Relaxed structures from a DFT study of these cases:
- interstitial O in Ni (Fm-3m); ferromagnetic
- a neutral Ni vacancy in Ni (Fm-3m); ferromagnetic
- O trapped at a vacancy in Ni (Fm-3m); ferromagnetic
- O migration by the interstitial mechanism in Ni (Fm-3m); ferromagnetic

They can include metastable forms, forms that only their symmetry keeps from distorting, and reference structures, such as a clean host or a free molecule. Many lattices were held, and may come from another functional. Learned potentials proposed many of the starting structures, and made any amorphous part.

A supercell (108 Ni and 1 O atoms, net moment 69.3 μB), relaxed in RPBE:
109
Lattice="0 -10.6597 0 -10.6597 0 0 0 0 -10.6597" pbc="T T T"
O -8.883 -8.884 -8.884
Ni -6.961 -8.884 -8.882
Ni -3.552 -8.883 -8.883
Ni -0.145 -8.884 -8.884
Ni -5.306 -7.087 -8.883
Ni -1.799 -7.087 -8.883
Ni -8.883 -6.962 -8.883
Ni -7.086 -5.307 -8.883
Ni -3.552 -5.322 -8.883
Ni -0.019 -5.307 -8.883
Ni -8.882 -3.553 -8.883
Ni -5.321 -3.554 -8.883
Ni -1.785 -3.553 -8.883
Ni -7.086 -1.8 -8.883
Ni -3.553 -1.785 -8.883
Ni -0.02 -1.8 -8.883
Ni -8.882 -0.146 -8.883
Ni -5.306 -0.02 -8.883
Ni -1.8 -0.02 -8.883
Ni -5.305 -8.883 -7.086
Ni -1.799 -8.883 -7.086
Ni -7.076 -7.077 -7.076
Ni -3.552 -7.099 -7.099
Ni -0.03 -7.077 -7.076
Ni -8.883 -5.307 -7.087
Ni -5.319 -5.32 -7.101
Ni -1.786 -5.32 -7.101
Ni -7.098 -3.554 -7.099
Ni -3.552 -3.553 -7.103
Ni -0.007 -3.553 -7.099
Ni -8.883 -1.8 -7.086
Ni -5.319 -1.787 -7.101
Ni -1.786 -1.787 -7.101
Ni -7.075 -0.031 -7.076
Ni -3.552 -0.008 -7.099
Ni -0.03 -0.031 -7.076
Ni -8.882 -8.884 -6.962
Ni -7.086 -8.883 -5.306
Ni -3.553 -8.883 -5.321
Ni -0.019 -8.883 -5.306
Ni -8.883 -7.087 -5.306
Ni -5.32 -7.101 -5.32
Ni -1.786 -7.102 -5.32
Ni -7.101 -5.32 -5.32
Ni -3.552 -5.325 -5.325
Ni -0.005 -5.321 -5.32
Ni -8.883 -3.553 -5.321
Ni -5.325 -3.554 -5.325
Ni -1.781 -3.554 -5.325
Ni -7.101 -1.787 -5.32
Ni -3.553 -1.782 -5.325
Ni -0.005 -1.787 -5.32
Ni -8.882 -0.02 -5.306
Ni -5.32 -0.005 -5.32
Ni -1.786 -0.006 -5.32
Ni -8.882 -8.883 -3.553
Ni -5.321 -8.883 -3.553
Ni -1.784 -8.883 -3.553
Ni -7.098 -7.099 -3.553
Ni -3.553 -7.104 -3.553
Ni -0.007 -7.099 -3.553
Ni -8.883 -5.322 -3.553
Ni -5.325 -5.325 -3.553
Ni -1.781 -5.325 -3.553
Ni -7.103 -3.553 -3.553
Ni -3.553 -3.553 -3.553
Ni -0.003 -3.553 -3.553
Ni -8.883 -1.785 -3.553
Ni -5.325 -1.782 -3.553
Ni -1.781 -1.781 -3.553
Ni -7.098 -0.008 -3.553
Ni -3.553 -0.004 -3.553
Ni -0.007 -0.008 -3.553
Ni -7.086 -8.883 -1.8
Ni -3.553 -8.883 -1.785
Ni -0.019 -8.883 -1.8
Ni -8.882 -7.087 -1.8
Ni -5.32 -7.102 -1.786
Ni -1.786 -7.101 -1.786
Ni -7.101 -5.32 -1.786
Ni -3.553 -5.325 -1.781
Ni -0.005 -5.32 -1.786
Ni -8.883 -3.553 -1.785
Ni -5.325 -3.554 -1.781
Ni -1.781 -3.553 -1.781
Ni -7.101 -1.787 -1.786
Ni -3.553 -1.782 -1.781
Ni -0.005 -1.787 -1.786
Ni -8.882 -0.02 -1.8
Ni -5.32 -0.006 -1.786
Ni -1.786 -0.006 -1.786
Ni -8.882 -8.884 -0.146
Ni -5.306 -8.883 -0.019
Ni -1.8 -8.883 -0.02
Ni -7.076 -7.077 -0.03
Ni -3.553 -7.099 -0.008
Ni -0.03 -7.077 -0.03
Ni -8.882 -5.307 -0.02
Ni -5.32 -5.321 -0.005
Ni -1.786 -5.321 -0.005
Ni -7.098 -3.553 -0.008
Ni -3.553 -3.554 -0.003
Ni -0.007 -3.553 -0.008
Ni -8.882 -1.8 -0.02
Ni -5.32 -1.787 -0.005
Ni -1.786 -1.787 -0.005
Ni -7.075 -0.031 -0.03
Ni -3.553 -0.008 -0.008
Ni -0.03 -0.031 -0.031

A supercell (108 Ni and 1 O atoms, net moment 69.2 μB), relaxed in RPBE:
109
Lattice="0 -10.6597 0 -10.6597 0 0 0 0 -10.6597" pbc="T T T"
Ni -6.954 -9.037 -9.034
Ni -9.035 -6.957 -9.034
Ni -3.553 -8.886 -8.885
Ni -0.033 -8.898 -8.896
Ni -5.297 -7.093 -8.896
Ni -1.777 -7.104 -8.886
Ni -7.093 -5.298 -8.896
Ni -3.546 -5.322 -8.886
Ni -0.05 -5.28 -8.895
Ni -8.886 -3.553 -8.886
Ni -5.322 -3.546 -8.886
Ni -1.788 -3.542 -8.887
Ni -7.104 -1.778 -8.885
Ni -3.542 -1.788 -8.887
Ni -0.008 -1.785 -8.886
Ni -5.28 -0.051 -8.895
Ni -8.897 -0.033 -8.896
Ni -1.784 -0.009 -8.886
O -7.993 -7.996 -7.993
Ni -5.298 -8.896 -7.092
Ni -1.778 -8.886 -7.104
Ni -3.552 -7.104 -7.104
Ni -0.032 -7.094 -7.092
Ni -8.897 -5.298 -7.093
Ni -5.279 -5.28 -7.094
Ni -1.784 -5.322 -7.103
Ni -7.104 -3.553 -7.103
Ni -3.541 -3.542 -7.102
Ni -0.008 -3.546 -7.103
Ni -8.886 -1.778 -7.103
Ni -5.321 -1.785 -7.103
Ni -1.788 -1.788 -7.102
Ni -0.051 -0.051 -7.094
Ni -7.093 -0.033 -7.093
Ni -3.546 -0.009 -7.103
Ni -9.035 -9.036 -6.955
Ni -6.954 -6.953 -6.954
Ni -7.093 -8.897 -5.297
Ni -3.546 -8.886 -5.322
Ni -0.051 -8.895 -5.279
Ni -8.897 -7.093 -5.298
Ni -5.279 -7.095 -5.279
Ni -1.784 -7.103 -5.321
Ni -7.095 -5.279 -5.279
Ni -3.54 -5.32 -5.319
Ni -0.005 -5.325 -5.325
Ni -1.778 -3.552 -5.324
Ni -8.886 -3.546 -5.321
Ni -5.319 -3.541 -5.319
Ni -7.103 -1.785 -5.321
Ni -3.552 -1.778 -5.324
Ni -0.011 -1.79 -5.319
Ni -8.895 -0.051 -5.279
Ni -5.325 -0.005 -5.325
Ni -1.789 -0.011 -5.319
Ni -8.886 -8.886 -3.552
Ni -7.104 -7.104 -3.552
Ni -1.778 -5.324 -3.552
Ni -0.006 -3.552 -3.551
Ni -5.324 -1.778 -3.552
Ni -3.552 -0.006 -3.552
Ni -5.321 -8.886 -3.545
Ni -1.788 -8.887 -3.542
Ni -3.541 -7.103 -3.541
Ni -0.008 -7.103 -3.545
Ni -8.886 -5.322 -3.545
Ni -5.319 -5.319 -3.54
Ni -7.102 -3.542 -3.541
Ni -3.549 -3.55 -3.549
Ni -8.887 -1.788 -3.541
Ni -1.781 -1.781 -3.549
Ni -7.103 -0.009 -3.546
Ni -0.011 -0.011 -3.54
Ni -7.104 -8.886 -1.778
Ni -3.542 -8.887 -1.788
Ni -0.008 -8.887 -1.784
Ni -8.886 -7.104 -1.777
Ni -5.322 -7.104 -1.784
Ni -1.788 -7.103 -1.788
Ni -7.103 -5.322 -1.784
Ni -3.552 -5.325 -1.777
Ni -0.011 -5.319 -1.789
Ni -5.324 -3.552 -1.778
Ni -8.887 -3.542 -1.788
Ni -1.781 -3.55 -1.78
Ni -7.102 -1.789 -1.788
Ni -3.549 -1.781 -1.78
Ni -0.006 -1.778 -1.778
Ni -8.886 -0.009 -1.784
Ni -5.319 -0.011 -1.789
Ni -1.778 -0.006 -1.778
Ni -5.28 -8.895 -0.05
Ni -7.095 -0.051 -0.051
Ni -8.896 -8.898 -0.032
Ni -1.784 -8.887 -0.008
Ni -7.093 -7.094 -0.032
Ni -3.546 -7.104 -0.008
Ni -0.05 -7.095 -0.05
Ni -8.895 -5.28 -0.049
Ni -5.326 -5.326 -0.004
Ni -1.789 -5.32 -0.01
Ni -3.552 -3.553 -0.005
Ni -7.103 -3.546 -0.008
Ni -0.011 -3.541 -0.011
Ni -8.886 -1.785 -0.008
Ni -5.319 -1.79 -0.011
Ni -1.778 -1.778 -0.005
Ni -3.541 -0.011 -0.011
Ni -0.005 -0.005 -0.005

A supercell (107 Ni and 1 O atoms, net moment 69.5 μB), relaxed in RPBE:
108
Lattice="0 -10.6597 0 -10.6597 0 0 0 0 -10.6597" pbc="T T T"
O -10.139 -0.512 -10.143
Ni -8.861 -10.624 -8.862
Ni -1.801 -10.646 -8.872
Ni -7.096 -8.878 -8.878
Ni -3.55 -8.885 -8.883
Ni -0.014 -8.858 -8.87
Ni -8.881 -7.109 -8.881
Ni -5.326 -7.107 -8.879
Ni -1.775 -7.11 -8.883
Ni -7.104 -5.33 -8.883
Ni -3.552 -5.333 -8.88
Ni 0 -5.333 -8.883
Ni -8.877 -3.566 -8.877
Ni -5.329 -3.556 -8.883
Ni -1.781 -3.563 -8.879
Ni -7.093 -1.783 -8.877
Ni -3.55 -1.778 -8.882
Ni -0.037 -1.796 -8.865
Ni -5.326 0 -8.882
Ni -7.102 -10.658 -7.103
Ni -0.013 -10.647 -7.083
Ni -8.878 -8.879 -7.097
Ni -5.327 -8.883 -7.102
Ni -1.78 -8.88 -7.101
Ni -10.658 -7.104 -7.098
Ni -7.103 -7.105 -7.104
Ni -3.553 -7.107 -7.105
Ni -8.883 -5.33 -7.104
Ni -5.328 -5.331 -7.105
Ni -1.777 -5.333 -7.103
Ni -7.103 -3.557 -7.104
Ni -3.554 -3.556 -7.104
Ni -0.003 -3.557 -7.104
Ni -8.877 -1.783 -7.094
Ni -5.329 -1.777 -7.104
Ni -1.781 -1.781 -7.098
Ni -3.555 -0.002 -7.099
Ni -7.102 -8.883 -5.327
Ni -3.552 -8.882 -5.326
Ni 0 -8.881 -5.323
Ni -8.879 -7.107 -5.327
Ni -5.327 -7.107 -5.328
Ni -1.778 -7.108 -5.326
Ni -10.658 -5.338 -5.322
Ni -7.104 -5.331 -5.329
Ni -3.552 -5.332 -5.328
Ni -8.883 -3.556 -5.33
Ni -5.328 -3.555 -5.329
Ni -1.777 -3.558 -5.328
Ni -7.104 -1.778 -5.33
Ni -3.552 -1.781 -5.327
Ni -0.001 -1.778 -5.327
Ni -8.882 0 -5.327
Ni -5.321 -0.002 -5.322
Ni -1.778 0 -5.323
Ni -8.882 -8.884 -3.551
Ni -5.325 -8.881 -3.553
Ni -10.658 -7.109 -3.551
Ni -7.104 -7.107 -3.554
Ni -3.55 -7.11 -3.551
Ni -8.879 -5.333 -3.553
Ni -5.327 -5.332 -3.554
Ni -1.778 -5.335 -3.553
Ni -10.659 -3.562 -3.556
Ni -7.103 -3.557 -3.555
Ni -3.553 -3.555 -3.554
Ni -8.882 -1.779 -3.551
Ni -5.326 -1.781 -3.553
Ni -1.776 -1.777 -3.551
Ni -7.098 -0.002 -3.556
Ni -3.55 -0.002 -3.551
Ni -0.002 -10.658 -3.54
Ni -1.774 -8.886 -3.547
Ni -1.768 -10.658 -1.769
Ni -8.87 -10.646 -1.803
Ni -7.1 -8.879 -1.781
Ni -3.546 -8.886 -1.774
Ni -0.001 -8.891 -1.77
Ni -8.882 -7.11 -1.776
Ni -5.325 -7.108 -1.779
Ni -1.774 -7.113 -1.774
Ni -7.102 -5.333 -1.778
Ni -3.552 -5.335 -1.779
Ni 0 -5.337 -1.779
Ni -8.878 -3.563 -1.782
Ni -5.327 -3.558 -1.778
Ni -1.781 -3.56 -1.781
Ni -7.097 -1.782 -1.782
Ni -3.55 -1.777 -1.776
Ni -0.014 -1.79 -1.802
Ni -5.323 0 -1.779
Ni -3.54 -10.658 -0.003
Ni -7.082 -10.647 -0.014
Ni -8.87 -8.859 -0.014
Ni -5.323 -8.881 0
Ni -1.768 -8.891 -0.002
Ni -7.098 -7.104 0.001
Ni -3.55 -7.11 0.001
Ni -0.001 -7.121 -0.002
Ni -8.882 -5.334 -0.001
Ni -5.322 -5.339 0.001
Ni -1.779 -5.337 0
Ni -7.103 -3.557 -0.003
Ni -3.555 -3.562 0.001
Ni -0.013 -3.577 -0.013
Ni -8.864 -1.797 -0.037
Ni -5.326 -1.778 -0.001
Ni -1.801 -1.789 -0.015

A supercell (107 Ni and 1 O atoms, net moment 69.5 μB), relaxed in RPBE:
108
Lattice="0 -10.6597 0 -10.6597 0 0 0 0 -10.6597" pbc="T T T"
Ni -1.781 -8.875 -10.658
Ni -10.632 -8.861 -8.859
Ni -7.114 -8.887 -8.883
Ni -3.57 -8.879 -8.874
Ni -8.881 -7.108 -8.882
Ni -5.333 -7.108 -8.883
Ni -1.779 -7.108 -8.885
Ni -7.107 -5.334 -8.88
Ni -3.555 -5.333 -8.884
Ni 0.001 -5.333 -8.882
Ni -8.881 -3.559 -8.883
Ni -5.333 -3.559 -8.882
Ni -1.778 -3.555 -8.887
Ni -10.631 -1.805 -8.86
Ni -7.114 -1.78 -8.883
Ni -3.571 -1.788 -8.875
Ni -8.887 -0.004 -8.89
Ni -5.344 -0.004 -8.876
Ni -1.776 -0.005 -8.878
Ni -8.882 -8.886 -7.105
Ni -5.333 -8.886 -7.104
Ni -1.778 -8.892 -7.109
Ni -7.107 -7.11 -7.106
Ni -3.554 -7.109 -7.105
Ni -0.003 -7.103 -7.099
Ni -8.881 -5.334 -7.104
Ni -5.33 -5.334 -7.106
Ni -1.78 -5.333 -7.109
Ni -7.107 -3.557 -7.106
Ni -3.554 -3.558 -7.105
Ni -0.003 -3.564 -7.1
Ni -8.882 -1.781 -7.104
Ni -5.334 -1.781 -7.104
Ni -1.778 -1.776 -7.109
Ni -10.648 -0.004 -7.111
Ni -7.11 -0.004 -7.103
Ni -3.554 -0.004 -7.106
Ni -7.108 -8.883 -5.33
Ni -3.554 -8.888 -5.33
Ni 0 -8.886 -5.33
Ni -8.881 -7.108 -5.329
Ni -5.33 -7.11 -5.33
Ni -1.78 -7.113 -5.33
Ni -7.105 -5.334 -5.33
Ni -3.554 -5.334 -5.33
Ni -0.004 -5.333 -5.329
Ni -8.881 -3.559 -5.329
Ni -5.33 -3.557 -5.33
Ni -1.78 -3.554 -5.33
Ni -7.107 -1.784 -5.33
Ni -3.555 -1.779 -5.33
Ni 0 -1.782 -5.33
Ni -8.883 -0.004 -5.33
Ni -5.339 -0.003 -5.33
Ni -1.774 -0.004 -5.33
Ni -8.882 -8.886 -3.555
Ni -5.333 -8.886 -3.556
Ni -1.778 -8.891 -3.552
Ni -7.107 -7.11 -3.553
Ni -3.554 -7.109 -3.554
Ni -0.003 -7.104 -3.559
Ni -8.881 -5.334 -3.555
Ni -5.33 -5.334 -3.553
Ni -1.78 -5.334 -3.55
Ni -7.107 -3.558 -3.553
Ni -3.554 -3.558 -3.555
Ni -0.003 -3.564 -3.559
Ni -8.882 -1.781 -3.555
Ni -5.334 -1.781 -3.556
Ni -1.778 -1.777 -3.552
Ni -7.11 -0.004 -3.557
Ni -3.554 -0.004 -3.553
Ni -10.648 -0.004 -3.55
Ni -10.631 -8.864 -1.8
Ni -7.114 -8.887 -1.776
Ni -3.572 -8.879 -1.785
Ni -8.882 -7.108 -1.776
Ni -5.333 -7.108 -1.777
Ni -1.777 -7.116 -1.772
Ni -7.107 -5.334 -1.779
Ni -3.554 -5.335 -1.775
Ni 0 -5.334 -1.777
Ni -8.882 -3.559 -1.777
Ni -5.333 -3.56 -1.777
Ni -1.778 -3.556 -1.773
Ni -10.632 -1.804 -1.8
Ni -7.114 -1.781 -1.777
Ni -3.572 -1.789 -1.786
Ni -8.885 -0.004 -1.77
Ni -5.344 -0.004 -1.784
Ni -1.781 -0.005 -1.788
Ni -8.886 -8.894 0.001
Ni -5.344 -8.88 0
Ni -10.648 -7.114 0.001
Ni -7.11 -7.106 0
Ni -3.554 -7.111 0.001
Ni -8.883 -5.334 0
Ni -5.338 -5.334 0
Ni -1.774 -5.334 0
Ni -10.648 -3.553 0
Ni -7.11 -3.561 0
Ni -3.555 -3.557 0
Ni -8.886 -1.773 0
Ni -5.344 -1.787 0
Ni -1.783 -1.794 -0.001
Ni -7.125 -0.004 0
Ni -3.636 -0.004 0
O -0.939 -0.003 -0.013
